Relaxed surfaces of Ni4RhIn2RuO12 (P1)

Miller indices refer to the conventional cell with roughly a = 7.4 Å, b = 5.2 Å, c = 5.3 Å, alpha = 90.0°, beta = 90.0°, gamma = 90.0°. A slab's termination, or an adsorbate's site, needn't be the most stable one. Unless it was free, the lattice is the bulk crystal's, which may come from another functional.

A (100) slab (4 In, 8 Ni, 24 O, 2 Rh and 2 Ru atoms, net moment 8.1 μB), relaxed in RPBE with the first 22 atoms held:
40
Lattice="5.2705 0 0 0.0447 5.3528 0 0 0 29.2483" pbc="T T F"
O 2.073 4.668 10.684
O 3.069 2.079 10.912
O 0.482 2.238 12.337
O 4.506 4.827 12.289
In 1.216 0.213 12.484
Rh 3.853 2.897 12.696
O 2.326 3.998 13.478
O 2.878 1.391 13.568
Ni 1.195 2.578 14.241
Ni 3.862 5.227 14.221
O 4.631 3.42 14.499
O 0.388 0.611 14.749
O 1.793 3.295 16.005
O 3.01 0.465 16.06
In 3.812 2.526 16.311
Ru 1.185 5.185 16.421
O 0.222 1.309 17.346
O 4.942 4.098 17.269
Ni 1.191 2.855 18.023
Ni 3.766 0.183 18.05
O 1.989 4.685 18.224
O 2.986 2.095 18.452
O 0.653 0.278 7.196
O 1.99 3.352 8.435
O 3.112 0.464 8.611
Ru 1.304 5.125 8.698
In 3.872 2.458 8.854
O 5.093 4.041 9.595
O 0.364 1.262 9.75
Ni 1.311 2.85 10.432
Ni 3.843 0.114 10.483
O 4.467 4.914 19.799
O 0.355 2.286 19.864
In 1.216 0.319 19.95
Rh 3.75 2.998 20.307
O 2.72 1.465 21.249
O 2.223 4.13 21.165
Ni 3.799 5.299 21.644
Ni 1.014 2.778 21.665
O 4.648 3.648 22.045

A (100) slab (4 In, 8 Ni, 24 O, 2 Rh and 2 Ru atoms, net moment 8 μB), relaxed in RPBE with the first 20 atoms held:
40
Lattice="5.2705 0 0 0.0447 5.3528 0 0 0 29.2483" pbc="T T F"
O 0.653 0.278 5.946
O 1.99 3.352 7.185
O 3.112 0.464 7.361
Ru 1.304 5.125 7.448
In 3.872 2.458 7.604
O 5.093 4.041 8.345
O 0.364 1.262 8.5
Ni 3.843 0.114 9.233
Ni 1.311 2.85 9.182
O 2.073 4.668 9.434
O 3.069 2.079 9.662
O 4.506 4.827 11.039
O 0.482 2.238 11.087
In 1.216 0.213 11.234
Rh 3.853 2.897 11.446
O 2.326 3.998 12.228
O 2.878 1.391 12.318
Ni 1.195 2.578 12.991
Ni 3.862 5.227 12.971
O 4.631 3.42 13.249
O 0.383 0.612 13.511
O 3.01 0.479 14.829
O 1.791 3.298 14.753
In 3.795 2.529 15.062
Ru 1.178 5.19 15.167
O 4.931 4.095 16.018
O 0.207 1.313 16.115
Ni 3.776 0.197 16.791
Ni 1.159 2.879 16.78
O 2.002 4.668 16.972
O 2.893 2.063 17.327
O 0.317 2.314 18.645
O 4.466 4.948 18.555
In 1.244 0.38 18.664
Rh 3.719 3.026 19.093
O 2.204 4.183 19.922
O 2.704 1.512 20.053
Ni 0.993 2.837 20.424
Ni 3.787 5.342 20.395
O 4.634 3.707 20.813

A (100) slab (4 In, 8 Ni, 24 O, 2 Rh and 2 Ru atoms, net moment 8.1 μB), relaxed in RPBE with the first 20 atoms held:
40
Lattice="5.2705 0 0 0.0447 5.3528 0 0 0 29.2483" pbc="T T F"
O 4.648 3.648 5.953
Ni 1.014 2.778 6.334
Ni 3.799 5.299 6.355
O 2.72 1.465 6.749
O 2.223 4.13 6.834
Rh 3.75 2.998 7.691
In 1.216 0.319 8.048
O 0.355 2.286 8.134
O 4.467 4.914 8.199
O 2.986 2.095 9.547
O 1.989 4.685 9.775
Ni 3.766 0.183 9.948
Ni 1.191 2.855 9.976
O 0.222 1.309 10.652
O 4.942 4.098 10.73
Ru 1.185 5.185 11.578
In 3.812 2.526 11.688
O 3.01 0.465 11.939
O 1.793 3.295 11.993
O 0.388 0.611 13.249
O 4.652 3.423 13.498
Ni 1.209 2.581 13.762
Ni 3.874 5.223 13.774
O 2.892 1.402 14.417
O 2.35 4.013 14.513
Rh 3.867 2.901 15.3
In 1.231 0.215 15.532
O 0.492 2.23 15.672
O 4.526 4.796 15.789
O 3.09 2.092 17.038
O 2.076 4.671 17.298
Ni 3.845 0.09 17.532
Ni 1.315 2.834 17.545
O 0.354 1.233 18.238
O 5.088 4.035 18.429
In 3.87 2.442 19.126
Ru 1.296 5.106 19.291
O 3.122 0.454 19.354
O 1.987 3.331 19.535
O 0.71 0.291 20.807

A (100) slab with O added as an adsorbate (8 In, 16 Ni, 49 O, 4 Rh and 4 Ru atoms, net moment 12 μB), relaxed in RPBE with the first 40 atoms held:
81
Lattice="-5.2257 5.3528 0 -5.3152 -5.3528 0 0 0 29.2483" pbc="T T F"
O -9.888 0.278 5.946
O -4.617 0.278 5.946
O -3.325 -2.001 7.185
O -3.281 3.352 7.185
Ru -9.282 -0.227 7.448
Ru -4.011 -0.227 7.448
O -7.429 0.464 7.361
O -2.158 0.464 7.361
In -6.714 -2.894 7.604
In -6.669 2.458 7.604
O -5.492 -1.311 8.345
O -5.448 4.041 8.345
O -4.951 -4.091 8.5
O -4.906 1.262 8.5
Ni -4.004 -2.503 9.182
Ni -6.698 0.114 9.233
Ni -1.427 0.114 9.233
Ni -3.959 2.85 9.182
O -8.513 -0.684 9.434
O -3.242 -0.684 9.434
O -7.472 2.079 9.662
O -2.201 2.079 9.662
O -6.08 -0.526 11.039
O -0.809 -0.526 11.039
O -4.833 -3.114 11.087
O -4.789 2.238 11.087
In -9.325 0.213 11.234
In -4.054 0.213 11.234
Rh -6.732 -2.455 11.446
Rh -6.688 2.897 11.446
O -8.26 -1.354 12.228
O -2.989 -1.354 12.228
O -7.663 1.391 12.318
O -2.392 1.391 12.318
Ni -4.12 -2.775 12.991
Ni -6.723 -0.126 12.971
Ni -1.453 -0.126 12.971
Ni -4.075 2.578 12.991
O -5.954 -1.932 13.249
O -5.91 3.42 13.249
O -4.921 -4.75 13.494
O -4.888 0.61 13.498
O -3.527 -2.07 14.771
O -7.531 0.477 14.818
O -2.26 0.473 14.797
O -3.476 3.301 14.76
In -6.786 -2.819 15.063
In -6.731 2.528 15.066
Ru -9.398 -0.162 15.17
Ru -4.136 -0.156 15.163
O -5.651 -1.237 15.999
O -5.598 4.102 16.003
O -5.103 -4.033 16.069
O -5.043 1.321 16.089
Ni -4.126 -2.484 16.743
Ni -6.764 0.204 16.784
Ni -1.484 0.181 16.752
Ni -4.082 2.876 16.78
O -3.298 -0.677 16.958
O -8.6 -0.649 17.001
O -2.31 2.091 17.244
O -7.58 2.1 17.261
O -4.914 -3.015 18.491
O -0.909 -0.458 18.51
O -6.082 -0.413 18.523
O -4.887 2.266 18.62
In -3.983 0.277 18.733
In -9.388 0.293 18.802
Rh -6.766 -2.342 19.005
Rh -6.778 3 19.071
O -8.268 -1.259 19.864
O -3.09 -1.27 19.977
O -7.777 1.484 20.007
O -2.497 1.473 19.989
Ni -4.27 -2.761 20.441
Ni -6.755 -0.077 20.387
Ni -4.175 2.77 20.405
Ni -1.37 0.005 20.472
O -5.869 -1.754 20.734
O -5.064 -4.464 20.816
O -5.849 3.593 20.757

A (100) slab with O2H added as an adsorbate (1 H, 8 In, 16 Ni, 50 O, 4 Rh and 4 Ru atoms, net moment 11 μB), relaxed in RPBE with the first 40 atoms held:
83
Lattice="-5.2257 5.3528 0 -5.3152 -5.3528 0 0 0 29.2483" pbc="T T F"
O -9.888 0.278 5.946
O -4.617 0.278 5.946
O -3.325 -2.001 7.185
O -3.281 3.352 7.185
Ru -9.282 -0.227 7.448
Ru -4.011 -0.227 7.448
O -7.429 0.464 7.361
O -2.158 0.464 7.361
In -6.714 -2.894 7.604
In -6.669 2.458 7.604
O -5.492 -1.311 8.345
O -5.448 4.041 8.345
O -4.951 -4.091 8.5
O -4.906 1.262 8.5
Ni -4.004 -2.503 9.182
Ni -6.698 0.114 9.233
Ni -1.427 0.114 9.233
Ni -3.959 2.85 9.182
O -8.513 -0.684 9.434
O -3.242 -0.684 9.434
O -7.472 2.079 9.662
O -2.201 2.079 9.662
O -6.08 -0.526 11.039
O -0.809 -0.526 11.039
O -4.833 -3.114 11.087
O -4.789 2.238 11.087
In -9.325 0.213 11.234
In -4.054 0.213 11.234
Rh -6.732 -2.455 11.446
Rh -6.688 2.897 11.446
O -8.26 -1.354 12.228
O -2.989 -1.354 12.228
O -7.663 1.391 12.318
O -2.392 1.391 12.318
Ni -4.12 -2.775 12.991
Ni -6.723 -0.126 12.971
Ni -1.453 -0.126 12.971
Ni -4.075 2.578 12.991
O -5.954 -1.932 13.249
O -5.91 3.42 13.249
O -4.948 -4.736 13.52
O -4.901 0.617 13.543
O -3.489 3.29 14.732
O -3.518 -2.064 14.785
O -7.554 0.475 14.842
O -2.277 0.477 14.833
In -6.735 2.488 15
In -6.792 -2.82 15.082
Ru -9.42 -0.186 15.161
Ru -4.144 -0.179 15.199
O -5.655 -1.259 16.038
O -5.642 4.044 16.022
O -5.109 -4.075 16.156
O -5.096 1.311 16.161
Ni -4.147 -2.49 16.84
Ni -6.763 0.181 16.834
Ni -1.539 0.171 16.754
Ni -4.138 2.865 16.784
O -8.59 -0.738 16.944
O -3.34 -0.678 17.025
O -2.386 2.092 17.267
O -7.758 1.92 17.595
O -0.93 -0.352 18.524
O -6.132 -0.401 18.604
In -9.374 0.359 18.568
O -4.999 -3.054 18.734
In -4.092 0.416 18.742
O -4.894 2.434 18.709
Rh -6.888 -2.303 19.064
Rh -6.723 3.133 19.189
O -8.381 -1.019 19.887
O -3.056 -1.131 19.958
O -2.668 1.623 20.038
Ni -1.549 0.151 20.435
Ni -4.326 -2.409 20.484
Ni -6.736 -0.121 20.648
O -7.526 1.664 20.557
Ni -4.163 2.923 20.622
O -6.087 -1.857 20.843
O -5.8 3.92 20.834
O -5.082 0.43 21.318
H -7.08 2.1 21.319
O -5.003 1.724 21.76

A (100) slab with O2H added as an adsorbate (1 H, 8 In, 16 Ni, 50 O, 4 Rh and 4 Ru atoms, net moment 15 μB), relaxed in RPBE with the first 40 atoms held:
83
Lattice="-5.2257 5.3528 0 -5.3152 -5.3528 0 0 0 29.2483" pbc="T T F"
O -9.888 0.278 5.946
O -4.617 0.278 5.946
O -3.325 -2.001 7.185
O -3.281 3.352 7.185
Ru -9.282 -0.227 7.448
Ru -4.011 -0.227 7.448
O -7.429 0.464 7.361
O -2.158 0.464 7.361
In -6.714 -2.894 7.604
In -6.669 2.458 7.604
O -5.492 -1.311 8.345
O -5.448 4.041 8.345
O -4.951 -4.091 8.5
O -4.906 1.262 8.5
Ni -4.004 -2.503 9.182
Ni -6.698 0.114 9.233
Ni -1.427 0.114 9.233
Ni -3.959 2.85 9.182
O -8.513 -0.684 9.434
O -3.242 -0.684 9.434
O -7.472 2.079 9.662
O -2.201 2.079 9.662
O -6.08 -0.526 11.039
O -0.809 -0.526 11.039
O -4.833 -3.114 11.087
O -4.789 2.238 11.087
In -9.325 0.213 11.234
In -4.054 0.213 11.234
Rh -6.732 -2.455 11.446
Rh -6.688 2.897 11.446
O -8.26 -1.354 12.228
O -2.989 -1.354 12.228
O -7.663 1.391 12.318
O -2.392 1.391 12.318
Ni -4.12 -2.775 12.991
Ni -6.723 -0.126 12.971
Ni -1.453 -0.126 12.971
Ni -4.075 2.578 12.991
O -5.954 -1.932 13.249
O -5.91 3.42 13.249
O -4.9 0.628 13.494
O -4.941 -4.733 13.562
O -3.509 -2.045 14.741
O -2.258 0.479 14.802
O -3.5 3.322 14.785
O -7.546 0.486 14.893
In -6.802 -2.83 15.039
Ru -4.124 -0.149 15.138
In -6.734 2.519 15.059
Ru -9.45 -0.153 15.221
O -5.644 -1.259 15.967
O -5.66 4.112 16.042
O -5.071 1.301 16.106
O -5.102 -4.01 16.19
Ni -6.837 0.089 16.715
Ni -4.14 -2.427 16.757
Ni -1.496 0.227 16.816
Ni -4.125 2.878 16.781
O -3.315 -0.654 16.951
O -8.649 -0.668 17.07
O -2.302 2.063 17.208
O -7.705 2.035 17.366
O -6.308 -0.488 18.4
O -0.81 -0.312 18.568
In -4.242 0.308 18.599
O -4.901 2.34 18.626
In -9.253 0.618 18.735
O -5.016 -2.803 18.961
Rh -6.988 -2.39 18.99
Rh -6.76 2.991 19.093
O -3.05 -1.207 19.763
O -2.689 1.501 19.927
O -7.617 1.511 20.013
Ni -4.116 3.014 20.298
Ni -1.614 -0.021 20.361
Ni -4.67 -1.645 20.502
O -8.778 -0.606 20.486
O -5.885 3.702 20.763
O -6.453 -1.762 20.852
Ni -7.084 -0.019 20.858
O -5.381 0.657 21.665
O -4.42 -0.53 21.926
H -5.533 0.947 22.587

A (100) slab (8 In, 16 Ni, 48 O, 4 Rh and 4 Ru atoms, net moment 14.8 μB), relaxed in RPBE with the first 40 atoms held:
80
Lattice="-5.2257 5.3528 0 -5.3152 -5.3528 0 0 0 29.2483" pbc="T T F"
O -9.888 0.278 5.946
O -4.617 0.278 5.946
O -3.325 -2.001 7.185
O -3.281 3.352 7.185
Ru -9.282 -0.227 7.448
Ru -4.011 -0.227 7.448
O -7.429 0.464 7.361
O -2.158 0.464 7.361
In -6.714 -2.894 7.604
In -6.669 2.458 7.604
O -5.492 -1.311 8.345
O -5.448 4.041 8.345
O -4.951 -4.091 8.5
O -4.906 1.262 8.5
Ni -4.004 -2.503 9.182
Ni -6.698 0.114 9.233
Ni -1.427 0.114 9.233
Ni -3.959 2.85 9.182
O -8.513 -0.684 9.434
O -3.242 -0.684 9.434
O -7.472 2.079 9.662
O -2.201 2.079 9.662
O -6.08 -0.526 11.039
O -0.809 -0.526 11.039
O -4.833 -3.114 11.087
O -4.789 2.238 11.087
In -9.325 0.213 11.234
In -4.054 0.213 11.234
Rh -6.732 -2.455 11.446
Rh -6.688 2.897 11.446
O -8.26 -1.354 12.228
O -2.989 -1.354 12.228
O -7.663 1.391 12.318
O -2.392 1.391 12.318
Ni -4.12 -2.775 12.991
Ni -6.723 -0.126 12.971
Ni -1.453 -0.126 12.971
Ni -4.075 2.578 12.991
O -5.954 -1.932 13.249
O -5.91 3.42 13.249
O -4.93 -4.742 13.503
O -4.892 0.613 13.519
O -3.522 -2.058 14.77
O -7.527 0.469 14.806
O -2.264 0.475 14.815
O -3.474 3.29 14.752
In -6.779 -2.827 15.063
In -6.731 2.521 15.058
Ru -9.392 -0.168 15.154
Ru -4.14 -0.163 15.179
O -5.654 -1.26 16.029
O -5.6 4.098 16.007
O -5.081 -4.046 16.1
O -5.06 1.311 16.133
Ni -4.121 -2.474 16.755
Ni -6.748 0.207 16.815
Ni -1.509 0.177 16.761
Ni -4.095 2.866 16.772
O -8.556 -0.692 16.973
O -3.329 -0.669 16.991
O -2.352 2.027 17.268
O -7.586 2.081 17.278
O -4.899 -3.002 18.541
O -0.885 -0.399 18.532
O -6.125 -0.388 18.632
In -9.33 0.374 18.634
In -4.081 0.383 18.719
O -4.827 2.419 18.687
Rh -6.92 -2.472 19.066
Rh -6.767 2.99 19.068
O -3.087 -1.208 19.904
O -2.563 1.424 20.015
O -7.811 1.477 19.998
Ni -3.991 3.448 20.125
Ni -7.171 -0.295 20.265
Ni -4.376 -2.51 20.37
Ni -1.527 -0.071 20.382
O -5.834 3.659 20.73
O -6.091 -1.838 20.775
O -8.63 -0.724 21.245

A (100) slab with O2H added as an adsorbate (1 H, 8 In, 16 Ni, 50 O, 4 Rh and 4 Ru atoms, net moment 13 μB), relaxed in RPBE with the first 40 atoms held:
83
Lattice="-5.2257 5.3528 0 -5.3152 -5.3528 0 0 0 29.2483" pbc="T T F"
O -9.888 0.278 5.946
O -4.617 0.278 5.946
O -3.325 -2.001 7.185
O -3.281 3.352 7.185
Ru -9.282 -0.227 7.448
Ru -4.011 -0.227 7.448
O -7.429 0.464 7.361
O -2.158 0.464 7.361
In -6.714 -2.894 7.604
In -6.669 2.458 7.604
O -5.492 -1.311 8.345
O -5.448 4.041 8.345
O -4.951 -4.091 8.5
O -4.906 1.262 8.5
Ni -4.004 -2.503 9.182
Ni -6.698 0.114 9.233
Ni -1.427 0.114 9.233
Ni -3.959 2.85 9.182
O -8.513 -0.684 9.434
O -3.242 -0.684 9.434
O -7.472 2.079 9.662
O -2.201 2.079 9.662
O -6.08 -0.526 11.039
O -0.809 -0.526 11.039
O -4.833 -3.114 11.087
O -4.789 2.238 11.087
In -9.325 0.213 11.234
In -4.054 0.213 11.234
Rh -6.732 -2.455 11.446
Rh -6.688 2.897 11.446
O -8.26 -1.354 12.228
O -2.989 -1.354 12.228
O -7.663 1.391 12.318
O -2.392 1.391 12.318
Ni -4.12 -2.775 12.991
Ni -6.723 -0.126 12.971
Ni -1.453 -0.126 12.971
Ni -4.075 2.578 12.991
O -5.954 -1.932 13.249
O -5.91 3.42 13.249
O -4.928 -4.742 13.503
O -4.886 0.611 13.502
O -3.523 -2.059 14.752
O -7.531 0.474 14.81
O -2.26 0.475 14.809
O -3.475 3.297 14.755
In -6.783 -2.826 15.071
In -6.738 2.53 15.072
Ru -9.395 -0.165 15.165
Ru -4.127 -0.164 15.161
O -5.645 -1.255 16.011
O -5.596 4.095 16.016
O -5.098 -4.043 16.104
O -5.047 1.31 16.104
Ni -4.139 -2.478 16.773
Ni -6.756 0.19 16.78
Ni -1.476 0.184 16.785
Ni -4.088 2.873 16.782
O -8.58 -0.671 16.978
O -3.298 -0.683 16.964
O -7.606 2.087 17.269
O -2.331 2.08 17.298
O -6.116 -0.411 18.546
O -4.96 -3.027 18.604
O -0.869 -0.424 18.563
O -4.924 2.288 18.629
In -9.347 0.345 18.708
In -4.021 0.327 18.688
Rh -6.82 -2.334 19.081
Rh -6.797 3.004 19.063
O -8.344 -1.198 19.89
O -3.085 -1.195 19.937
O -7.848 1.506 20.003
O -2.571 1.484 20.035
Ni -6.81 -0.025 20.405
Ni -4.239 2.806 20.421
Ni -4.282 -2.636 20.485
Ni -1.525 -0.06 20.505
O -5.926 -1.652 20.8
O -5.932 3.582 20.795
O -5.287 -4.369 21.072
O -4.77 -4.792 22.389
H -5.329 -4.241 22.974

A (100) slab with O2H added as an adsorbate (1 H, 8 In, 16 Ni, 50 O, 4 Rh and 4 Ru atoms, net moment 10.2 μB), relaxed in RPBE with the first 40 atoms held:
83
Lattice="-5.2257 5.3528 0 -5.3152 -5.3528 0 0 0 29.2483" pbc="T T F"
O -9.888 0.278 5.946
O -4.617 0.278 5.946
O -3.325 -2.001 7.185
O -3.281 3.352 7.185
Ru -9.282 -0.227 7.448
Ru -4.011 -0.227 7.448
O -7.429 0.464 7.361
O -2.158 0.464 7.361
In -6.714 -2.894 7.604
In -6.669 2.458 7.604
O -5.492 -1.311 8.345
O -5.448 4.041 8.345
O -4.951 -4.091 8.5
O -4.906 1.262 8.5
Ni -4.004 -2.503 9.182
Ni -6.698 0.114 9.233
Ni -1.427 0.114 9.233
Ni -3.959 2.85 9.182
O -8.513 -0.684 9.434
O -3.242 -0.684 9.434
O -7.472 2.079 9.662
O -2.201 2.079 9.662
O -6.08 -0.526 11.039
O -0.809 -0.526 11.039
O -4.833 -3.114 11.087
O -4.789 2.238 11.087
In -9.325 0.213 11.234
In -4.054 0.213 11.234
Rh -6.732 -2.455 11.446
Rh -6.688 2.897 11.446
O -8.26 -1.354 12.228
O -2.989 -1.354 12.228
O -7.663 1.391 12.318
O -2.392 1.391 12.318
Ni -4.12 -2.775 12.991
Ni -6.723 -0.126 12.971
Ni -1.453 -0.126 12.971
Ni -4.075 2.578 12.991
O -5.954 -1.932 13.249
O -5.91 3.42 13.249
O -4.934 -4.74 13.503
O -4.885 0.616 13.518
O -3.476 3.298 14.736
O -3.513 -2.06 14.761
O -7.53 0.476 14.812
O -2.256 0.468 14.812
In -6.785 -2.827 15.071
In -6.732 2.516 15.067
Ru -9.398 -0.17 15.157
Ru -4.119 -0.17 15.171
O -5.638 -1.256 16.012
O -5.6 4.075 16.026
O -5.092 -4.051 16.11
O -5.049 1.309 16.138
Ni -4.132 -2.481 16.785
Ni -6.744 0.174 16.793
Ni -1.481 0.185 16.791
Ni -4.104 2.876 16.784
O -8.572 -0.694 16.951
O -3.301 -0.677 16.983
O -2.346 2.093 17.25
O -7.623 2.038 17.361
O -4.961 -3.043 18.633
O -6.148 -0.436 18.576
O -0.84 -0.392 18.565
In -9.245 0.394 18.651
In -4.101 0.354 18.68
O -4.916 2.343 18.706
Rh -6.848 -2.346 19.032
Rh -6.772 3.029 19.121
O -8.352 -1.168 19.842
O -3.095 -1.167 19.908
O -2.622 1.528 19.989
O -7.812 1.499 20.124
Ni -4.287 -2.536 20.448
Ni -1.573 0.025 20.393
Ni -6.832 -0.13 20.607
Ni -4.168 2.824 20.56
O -6.027 -1.868 20.79
O -5.88 3.785 20.836
O -5.539 0.382 21.796
H -5.955 2.341 21.886
O -5.134 1.773 21.969

A (100) slab (8 In, 16 Ni, 48 O, 4 Rh and 4 Ru atoms, net moment 12.2 μB), relaxed in RPBE with the first 40 atoms held:
80
Lattice="-5.2257 5.3528 0 -5.3152 -5.3528 0 0 0 29.2483" pbc="T T F"
O -9.888 0.278 5.946
O -4.617 0.278 5.946
O -3.325 -2.001 7.185
O -3.281 3.352 7.185
Ru -9.282 -0.227 7.448
Ru -4.011 -0.227 7.448
O -7.429 0.464 7.361
O -2.158 0.464 7.361
In -6.714 -2.894 7.604
In -6.669 2.458 7.604
O -5.492 -1.311 8.345
O -5.448 4.041 8.345
O -4.951 -4.091 8.5
O -4.906 1.262 8.5
Ni -4.004 -2.503 9.182
Ni -6.698 0.114 9.233
Ni -1.427 0.114 9.233
Ni -3.959 2.85 9.182
O -8.513 -0.684 9.434
O -3.242 -0.684 9.434
O -7.472 2.079 9.662
O -2.201 2.079 9.662
O -6.08 -0.526 11.039
O -0.809 -0.526 11.039
O -4.833 -3.114 11.087
O -4.789 2.238 11.087
In -9.325 0.213 11.234
In -4.054 0.213 11.234
Rh -6.732 -2.455 11.446
Rh -6.688 2.897 11.446
O -8.26 -1.354 12.228
O -2.989 -1.354 12.228
O -7.663 1.391 12.318
O -2.392 1.391 12.318
Ni -4.12 -2.775 12.991
Ni -6.723 -0.126 12.971
Ni -1.453 -0.126 12.971
Ni -4.075 2.578 12.991
O -5.954 -1.932 13.249
O -5.91 3.42 13.249
O -4.931 -4.74 13.506
O -4.886 0.613 13.506
O -3.519 -2.06 14.753
O -7.53 0.474 14.81
O -2.258 0.475 14.811
O -3.474 3.293 14.751
In -6.781 -2.828 15.069
In -6.738 2.524 15.07
Ru -9.396 -0.168 15.161
Ru -4.125 -0.167 15.162
O -5.642 -1.262 16.015
O -5.598 4.09 16.016
O -5.095 -4.046 16.114
O -5.051 1.308 16.114
Ni -4.142 -2.477 16.78
Ni -6.746 0.186 16.786
Ni -1.474 0.188 16.789
Ni -4.096 2.876 16.781
O -8.567 -0.686 16.963
O -3.296 -0.685 16.964
O -7.626 2.069 17.32
O -2.352 2.073 17.318
O -4.98 -3.04 18.642
O -6.116 -0.402 18.57
O -0.845 -0.401 18.572
O -4.934 2.312 18.643
In -9.295 0.371 18.657
In -4.028 0.367 18.659
Rh -6.839 -2.325 19.091
Rh -6.794 3.028 19.095
O -8.361 -1.172 19.901
O -3.09 -1.171 19.905
O -7.868 1.53 20.073
O -2.597 1.527 20.069
Ni -4.275 -2.545 20.438
Ni -6.826 -0.034 20.434
Ni -1.553 -0.034 20.435
Ni -4.229 2.808 20.438
O -5.925 -1.707 20.823
O -5.88 3.646 20.824
